Relaxed structures from a DFT study of the reaction BH3* + Cl* → BH2* + HCl* on Mo(110) precovered with 8.9 Cl per nm²

They can include metastable forms and reference structures, such as a clean host or a free molecule. Learned potentials proposed many of the starting structures, and made any amorphous part.

A slab (Cl10Mo64), relaxed in rev-vdW-DF2 with the first 32 atoms held:
74
Lattice="10.9074 0 0 -3.6358 10.2836 0 0 0 22.5" pbc="T T F"
Mo 0 0 6
Mo 2.727 0 6
Mo 5.454 0 6
Mo 8.181 0 6
Mo -0.909 2.571 6
Mo 1.818 2.571 6
Mo 4.545 2.571 6
Mo 7.272 2.571 6
Mo -1.818 5.142 6
Mo 0.909 5.142 6
Mo 3.636 5.142 6
Mo 6.363 5.142 6
Mo -2.727 7.713 6
Mo 0 7.713 6
Mo 2.727 7.713 6
Mo 5.454 7.713 6
Mo 0.909 1.285 8.226
Mo 3.636 1.285 8.226
Mo 6.363 1.285 8.226
Mo 9.089 1.285 8.226
Mo 0 3.856 8.226
Mo 2.727 3.856 8.226
Mo 5.454 3.856 8.226
Mo 8.181 3.856 8.226
Mo -0.909 6.427 8.226
Mo 1.818 6.427 8.226
Mo 4.545 6.427 8.226
Mo 7.272 6.427 8.226
Mo -1.818 8.998 8.226
Mo 0.909 8.998 8.226
Mo 3.636 8.998 8.226
Mo 6.363 8.998 8.226
Mo 8.196 0 10.422
Mo -0.892 2.576 10.422
Mo 1.805 2.58 10.414
Mo 7.276 2.566 10.429
Mo -1.816 5.14 10.4
Mo 0.91 5.125 10.422
Mo 0.006 7.71 10.428
Mo 2.732 7.699 10.423
Mo 1.83 10.275 10.433
Mo 4.545 2.577 10.498
Mo 3.644 5.142 10.491
Mo 5.452 7.715 10.528
Mo -3.633 10.276 10.491
Mo -0.915 10.282 10.498
Mo 6.341 5.158 10.553
Mo 8.159 7.728 10.553
Mo 9.057 1.277 12.502
Mo -0.025 3.875 12.536
Mo 1.816 6.462 12.503
Mo 6.319 1.225 12.648
Mo 3.557 1.341 12.589
Mo 5.467 3.82 12.634
Mo 8.264 3.829 12.639
Mo -0.855 6.358 12.639
Mo -1.779 8.999 12.634
Mo 3.647 8.989 12.593
Mo 0.951 9.061 12.647
Mo 0.961 1.307 12.703
Mo 2.725 3.801 12.703
Mo 7.315 6.397 12.653
Mo 4.489 6.437 12.873
Mo 6.334 9.047 12.872
Cl 6.861 2.882 14.52
Cl -0.428 7.997 14.519
Cl 4.716 0.523 14.603
Cl 1.014 3.143 14.614
Cl 4.151 4.535 14.625
Cl 8.734 5.394 14.583
Cl 2.872 7.459 14.574
Cl -2.892 10.003 14.625
Cl 4.83 10.232 14.573
Cl 6.13 7.235 14.664
